Relaxed structures: amorphous Al19Te81 oxide

A learned potential made each cell by melting and quenching, and DFT then relaxed it at 0 K.

A cell of the glass, with its volume free (Al6O65Te28), relaxed in r2SCAN+rVV10:
99
Lattice="11.3897 0 0 0 11.3897 0 0 0 11.3897" pbc="T T T"
Te 4.508 10.289 0.021
O 7.253 4.859 0.161
O 10.025 5.082 0.279
Te 2.254 5.395 0.365
O 4.197 1.184 0.496
Te 8.654 3.657 0.531
O 4.138 5.578 0.492
O 2.591 7.516 0.534
O 9.276 7.795 0.533
Te 10.079 0.096 0.744
O 2.547 3.407 0.825
Te 5.102 2.741 0.933
O 6.898 2.018 1.085
O 5.896 10.572 1.186
Te 1.711 8.898 1.404
O 3.256 9.899 1.715
O 7.132 8.535 1.938
O 9.827 10.014 1.897
O 9.305 1.255 2.04
O 0.437 0.517 2.172
O 1.823 5.648 2.264
Te 8.93 8.093 2.334
O 8.297 3.618 2.508
O 8.483 6.142 2.53
Al 7.611 1.716 2.8
Te 5.889 9.566 3.032
Te 0.397 4.628 3.113
O 7.297 11.245 3.187
O 4.997 7.697 3.303
O 2.092 8.208 3.406
O 6.039 2.41 3.584
Te 10.911 0.633 3.804
Te 7.545 5.066 3.761
O 11.048 6.058 4.044
O 10.754 2.517 4.28
O 8.349 1.552 4.536
O 1.549 4.021 4.45
Te 3.54 7.436 4.523
O 7.168 9.141 4.51
O 1.245 1.101 4.705
Te 0.232 8.186 4.746
O 3.942 1.173 4.765
O 8.781 4.257 4.941
Te 7.9 10.909 5.002
Te 2.616 10.989 4.959
O 7.845 6.572 5.173
O 0.722 10.006 5.239
Te 5.503 2.027 5.36
Al 0.847 2.76 5.489
O 3.798 9.044 5.475
Al 9.358 2.639 5.628
O 4.464 3.824 5.821
O 1.509 7.374 5.834
O 6.274 11.378 5.793
O 10.134 7.954 6.165
O 10.241 1.11 6.349
Te 9.287 6.225 6.383
O 10.861 3.673 6.471
O 2.573 11.247 6.791
O 8.159 2.737 6.982
O 1.638 2.527 7.05
O 3.821 6.511 7.134
Te 6.115 6.688 7.643
O 4.219 1.877 7.744
Te 4.126 3.769 7.694
O 1.569 5.053 7.762
Te 10.277 11.254 7.814
O 8.088 6.781 7.852
O 6.061 8.554 7.92
Al 2.47 1.305 8.086
O 5.974 4.144 8.143
Te 2.242 6.847 8.098
Te 4.804 10.114 8.055
O 8.132 10.815 8.167
Te 0.188 3.79 8.273
Te 7.786 1.956 8.599
O 0.68 0.373 8.737
O 10.447 5.32 8.711
O 3.505 8.879 8.785
O 9.637 1.396 8.922
Te 1.634 10.011 9.147
O 3.072 11.289 9.153
O 2.247 2.491 9.542
O 8.07 3.561 9.592
O 5.926 6.266 9.581
O 10.078 9.899 9.644
O 5.796 10.615 9.6
O 3.181 6.289 9.659
Te 8.18 9.835 9.843
Al 6.468 4.463 9.936
Te 9.945 6.527 10.367
O 5.312 3.259 10.507
O 0.281 7.062 10.565
Al 4.515 6.907 10.718
O 1.495 10.034 11.017
O 8.271 11.242 11.129
O 5.085 8.449 11.198
Te 1.714 1.916 11.283
O 0.016 2.628 11.291

A cell of the glass, with its volume free (Al8O68Te28), relaxed in r2SCAN+rVV10:
104
Lattice="11.7431 0 0 0 11.7431 0 0 0 11.7431" pbc="T T T"
O 2.335 7.753 0.179
O 0.703 1.449 0.326
Te 8.549 6.078 0.295
Te 9.992 0.091 0.398
O 9.488 2.128 0.37
Te 4.112 8.081 0.394
O 5.31 3.028 0.505
O 3.411 1.008 0.639
Te 11.527 8.722 0.625
O 9.937 9.752 0.664
O 7.561 7.8 1.331
O 5.869 11.113 1.321
Te 7.007 2.423 1.382
O 4.158 5.73 1.433
Te 3.846 3.919 1.574
O 10.381 4.735 1.741
O 0.711 9.974 1.715
O 7.204 4.226 1.878
O 8.989 0.09 1.997
O 10.89 7.524 1.971
Te 0.206 5.594 2.222
O 3.532 9.625 2.287
O 1.238 3.723 2.373
Te 1.265 1.82 2.593
Te 8.017 8.939 2.737
O 11.187 1.56 2.751
O 5.772 2.007 2.809
Al 5.022 10.451 2.756
O 8.48 2.41 3.023
Al 1.919 9.744 2.999
O 6.208 9.2 3.234
Al 9.634 1.086 3.371
Te 4.375 7.091 3.767
Te 8.275 4.173 3.864
O 1.403 8.269 3.854
O 1.855 11.225 3.938
O 11.465 5.659 4.057
O 4.9 11.586 4.081
O 8.367 7.744 4.156
O 1.495 2.036 4.525
Te 6.01 1.355 4.616
O 3.285 5.84 4.551
O 5.923 6.446 4.553
O 11.185 9.896 4.815
O 9.617 0.416 4.937
O 6.982 3.384 4.945
Te 11.573 8.081 4.899
O 4.132 8.676 4.926
O 9.803 3.437 4.972
O 4.568 2.197 5.358
Al 7.262 7.184 5.424
Te 2.283 0.448 5.508
Te 11.431 4.195 5.655
Al 10.808 11.288 5.796
Te 3.011 4.092 5.982
O 7.971 5.684 6.028
O 0.61 0.258 6.347
O 0.712 8.029 6.589
O 6.782 8.361 6.607
O 2.703 10.289 6.575
O 10.523 5.466 6.713
Te 4.271 9.293 6.707
O 1.871 5.393 6.773
O 2.248 2.728 7.204
O 11.175 2.925 7.189
O 4.405 4.439 7.228
Te 8.597 4.578 7.399
Al 1.927 7.027 7.38
O 3.549 7.733 7.445
O 10.442 10.694 7.448
O 9.219 8.275 7.909
Te 5.467 2.917 8.013
Al 7.626 8.984 8.001
O 6.753 4.283 8.166
O 7.569 10.716 8.358
Te 0.7 2.45 8.527
Te 0.204 10.217 8.505
O 8.536 5.933 8.71
O 7.356 1.726 8.763
Te 8.643 0.438 8.906
O 1.398 6.939 9.049
Te 10.203 7.176 9.042
O 0.964 4.181 9.33
O 6.753 8.318 9.421
Te 6.036 6.593 9.482
O 11.028 8.947 9.602
O 10.608 2.544 9.682
O 4.747 3.236 9.673
O 0.016 11.526 9.801
O 2.681 1.376 9.973
Te 1.836 5.648 10.356
O 4.471 7.134 10.422
O 5.332 0.727 10.599
O 9.368 7.364 10.814
O 9.197 4.534 10.936
O 8.494 11.669 10.862
Al 4.097 2.126 10.98
O 6.856 5.999 11.104
O 4.173 9.827 11.151
Te 5.87 10.824 11.21
O 0.284 5.866 11.338
Te 2.001 0.268 11.353
Te 10.7 3.397 11.384
O 2.973 3.581 11.703

A cell of the glass, with its volume free (Al6O65Te28), relaxed in r2SCAN+rVV10:
99
Lattice="11.7248 0 0 0 11.7248 0 0 0 11.7248" pbc="T T T"
Al 6.177 7.955 0.208
Te 3.244 9.706 0.316
O 10.035 6.607 0.461
O 11.22 1.803 0.745
O 1.409 5.53 0.696
O 4.136 1.82 0.751
O 5.49 6.528 1.037
Te 10.877 11.499 0.991
O 7.152 8.884 1.329
O 2.506 8.426 1.394
O 10.817 9.48 1.575
O 3.62 4.147 1.855
O 4.047 10.731 1.874
O 7.935 5.463 1.956
Te 2.472 5.721 2.157
Te 8.009 2.558 2.285
O 6.311 3.36 2.411
Te 9.674 6.624 2.526
O 0.28 11.548 2.467
O 10.493 4.957 2.644
Te 6.207 5.776 2.577
Te 3.982 2.438 2.673
O 7.501 0.871 2.938
O 11.571 7.31 2.861
O 2.132 1.98 3.137
Te 7.691 9.034 3.123
Te 0.273 9.213 3.071
O 1.527 4.798 3.466
O 6.608 7.47 3.557
O 6.329 10.254 3.614
Te 4.126 10.276 3.735
O 8.612 3.228 3.937
Al 11.6 4.543 3.934
O 10.617 9.689 4.24
O 2.352 11.049 4.188
O 4.788 0.193 4.361
Al 6.606 0.325 4.414
Te 1.2 0.853 4.423
O 11.249 2.854 4.379
O 4.263 3.563 4.52
O 9.252 6.383 4.519
Te 6.015 3.673 5.2
O 6.508 1.906 5.341
O 0.836 8.016 5.393
Te 9.766 2.377 5.458
O 0.053 5.272 5.543
O 8.042 8.641 5.569
O 7.746 11.392 5.599
O 2.002 1.658 5.984
Te 8.06 6.811 5.993
Te 1.669 6.497 6.084
O 9.518 4.009 6.327
Te 10.989 9.301 6.331
O 4.53 9.488 6.45
O 0.419 10.724 6.364
O 4.758 6.672 6.832
O 11.092 1.729 6.941
O 5.607 3.852 7.027
Al 10.775 5.31 7.039
O 9.602 6.633 7.129
Te 7.617 10.431 7.193
Te 3.138 11.231 7.229
O 4.668 0.677 7.491
O 2.456 7.894 7.506
O 9.454 10.406 7.547
O 0.614 6.241 7.647
Al 4.736 5.174 7.743
Te 0.992 2.193 7.791
Te 4.334 8.279 7.885
O 7.373 7.53 7.993
O 3.029 4.704 8.103
O 11.698 8.735 8.213
O 7.327 0.293 8.334
O 1.853 0.592 8.428
O 10.682 4.43 8.601
O 3.357 10.168 8.724
Te 5.782 1.425 8.882
Te 9.11 3.492 9.033
Al 1.216 7.478 8.955
O 7.999 5.066 9.204
Te 8.466 6.976 9.41
O 11.565 1.968 9.537
O 5.056 5.391 9.485
O 3.988 2.488 9.631
Te 11.697 10.127 9.652
O 2.695 6.801 9.829
Te 3.265 5.032 9.992
O 11.718 6.648 10.052
O 1.408 8.987 10.16
O 5.253 0.374 10.328
O 7.145 7.405 10.626
O 10.491 9.044 10.683
O 9.502 3.23 10.822
Te 3.277 1.263 10.893
Te 11.703 3.044 11.148
O 1.889 2.637 11.184
O 4.778 8.853 11.423
O 0.509 11.096 11.487
Te 11.597 7.551 11.661

A cell of the glass, with its volume free (Al6O65Te28), relaxed in r2SCAN+rVV10:
99
Lattice="11.4175 0 0 0 11.4175 0 0 0 11.4175" pbc="T T T"
O 3.881 6.977 0.092
Al 6.067 2.328 0.25
Te 2.805 3.8 0.318
Te 4.929 8.455 0.253
O 11.219 4.906 0.504
O 6.387 4.113 0.784
O 7.842 1.92 0.881
O 8.081 6.283 0.883
O 3.613 9.688 0.857
Te 0.176 1.448 0.987
O 9.992 0.248 1.301
Te 1.507 9.436 1.344
Te 8.091 4.5 1.504
O 5.559 1.837 2.033
O 5.737 7.819 2.037
O 2.727 2.681 2.074
O 11.028 8.955 2.116
O 1.57 11.054 2.178
Te 8.51 0.916 2.31
O 6.144 10.438 2.26
Te 5.084 5.457 2.646
O 2.142 8.158 2.7
Te 4.601 0.466 2.806
O 8.374 9.145 2.775
O 2.445 5.274 2.965
Te 0.589 5.65 2.977
O 9.541 2.247 3.122
O 6.922 5.181 3.107
O 0.3 3.796 3.208
Te 6.366 8.998 3.43
Te 10.021 8.921 3.711
O 4.617 3.927 3.769
Te 2.801 3.254 3.887
O 4.275 9.436 3.994
O 9.479 4.764 4.084
O 4.811 6.547 4.146
O 3.551 1.485 4.244
O 10.33 10.713 4.158
O 5.822 0.427 4.394
Al 10.474 3.19 4.42
Te 2.936 8.2 4.453
O 0.61 6.455 4.694
O 1.66 9.473 5.147
O 11.377 1.748 5.237
O 7.956 6.922 5.332
Te 8.238 4.905 5.473
Al 10.75 0.15 5.621
O 8.995 2.922 5.828
O 0.065 4.185 5.8
O 8.522 9.347 5.961
Te 5.021 0.634 6.169
Te 5.122 5.61 6.23
Al 11.339 5.915 6.294
O 4.684 7.437 6.447
O 9.225 0.348 6.54
O 4.882 2.608 6.451
O 3.428 4.82 6.518
O 10.676 7.778 6.497
Al 0.514 2.759 6.623
O 9.555 5.621 6.692
O 6.801 0.781 6.803
O 5.937 9.869 6.836
Te 8.842 7.692 6.904
Al 7.704 10.615 6.936
O 0.501 10.989 6.854
O 3.378 9.683 7.09
O 2.122 2.482 7.21
Te 1.435 9.336 7.196
Te 8.862 2.055 7.541
O 0.899 5.899 7.791
O 10.729 2.383 7.877
Te 3.72 3.194 7.903
O 8.048 4.074 8.011
Te 4.845 8.768 7.99
O 5.538 5.251 8.134
O 4.127 1.189 8.53
O 2.974 7.551 8.59
O 7.991 9.987 8.577
O 1.486 10.195 9.06
O 10.147 11.399 9.142
Te 0.535 0.428 9.238
Te 1.713 6.455 9.385
Te 6.992 4.64 9.464
O 4.584 10.095 9.542
O 2.535 4.774 9.701
O 6.391 2.932 9.836
O 9.771 6.262 9.869
O 10.299 9.003 10.188
Te 8.829 10.215 10.231
Te 4.05 0.365 10.252
Te 10.522 4.188 10.37
O 8.675 4.062 10.846
O 7.983 8.432 10.862
O 5.741 0.64 10.957
O 10.489 2.269 11.062
O 1.589 2.552 11.077
O 0.654 0.046 11.156
O 4.236 2.764 11.164
Te 9.543 7.406 11.345

A cell of the glass, with its volume free (Al6O63Te27), relaxed in r2SCAN+rVV10:
96
Lattice="11.3641 0 0 0 11.3641 0 0 0 11.3641" pbc="T T T"
O 6.778 11.198 0.034
O 2.529 8.176 0.132
O 9.097 8.998 0.184
O 1.643 3.648 0.322
O 4.112 10.656 0.447
O 10.46 2.028 0.658
O 7.136 4.588 1.014
O 4.874 6.584 1.147
Te 4.549 8.685 1.192
O 10.554 10.799 1.208
O 1.341 1.198 1.503
O 4.551 3.878 1.465
O 0.142 8.335 1.73
Te 8.991 4.096 1.816
Te 9.645 9.014 1.991
Te 1.163 6.748 2.092
O 8.916 7.23 2.23
O 6.23 9.308 2.166
Te 11.025 0.896 2.325
Te 3.785 1.407 2.292
Te 5.582 5.222 2.259
O 8.223 2.486 2.447
O 10.889 3.625 2.727
O 5.569 1.34 2.91
O 2.364 7.496 3.331
O 3.427 11.087 3.29
O 11.341 6.163 3.4
O 8.595 4.984 3.451
O 3.054 2.456 3.599
O 0.552 10.782 3.571
Al 7.003 1.992 3.656
O 4.07 5.223 3.911
Al 8.358 6.808 3.917
O 4.891 8.049 4.149
Te 6.135 9.449 4.085
O 7.713 8.502 4.249
Al 3.644 6.857 4.438
Te 11.204 4.341 4.451
Te 2.105 10.306 4.462
O 6.476 3.395 4.622
O 7.752 0.816 4.694
Al 3.246 3.822 4.657
O 1.67 4.6 4.736
O 0.229 2.361 4.821
O 6.94 6.144 4.957
O 9.541 6.815 5.246
Te 7.51 4.523 5.706
O 2.074 0.23 5.845
O 3.317 6.722 6.125
O 3.656 2.983 6.153
Te 10.911 7.745 6.159
O 10.651 0.578 6.423
O 5.767 1.021 6.518
O 9.728 9.26 6.467
Te 7.664 0.657 6.612
Te 0.721 1.894 6.596
O 6.731 9.647 6.69
O 3.308 9.38 6.785
O 8.024 2.482 7.085
O 6.098 4.586 7.099
O 0.788 9.636 7.076
O 10.743 3.268 7.211
Te 7.626 8.133 7.226
Te 4.563 2.178 7.588
Al 2.365 10.712 7.644
Te 3.234 7.726 7.708
O 10.368 6.979 7.782
O 5.913 7.37 7.795
Te 10.735 10.603 7.839
O 1.448 7.234 7.918
O 3.489 0.736 7.964
O 0.926 0.316 8.417
Te 9.499 3.226 8.647
Te 5.829 5.611 8.712
O 7.248 0.17 8.882
O 9.722 1.375 8.993
O 2.55 3.661 8.997
O 7.625 5.817 9.129
O 8.1 8.642 9.108
Al 0.104 7.06 9.238
O 2.737 9.782 9.241
O 0.236 8.763 9.868
O 10.942 3.516 9.951
O 5.718 3.933 10.017
O 1.062 5.895 10.182
Te 8.387 0.388 10.339
O 4.947 1.439 10.3
O 9.97 6.663 10.309
Te 5.257 10.806 10.257
Te 2.563 4.831 10.406
O 7.891 2.268 10.566
Te 8.307 7.383 10.597
Te 1.618 9.653 10.769
Te 0.635 2.191 10.908
O 5.504 8.693 10.943
Te 6.089 2.691 11.347
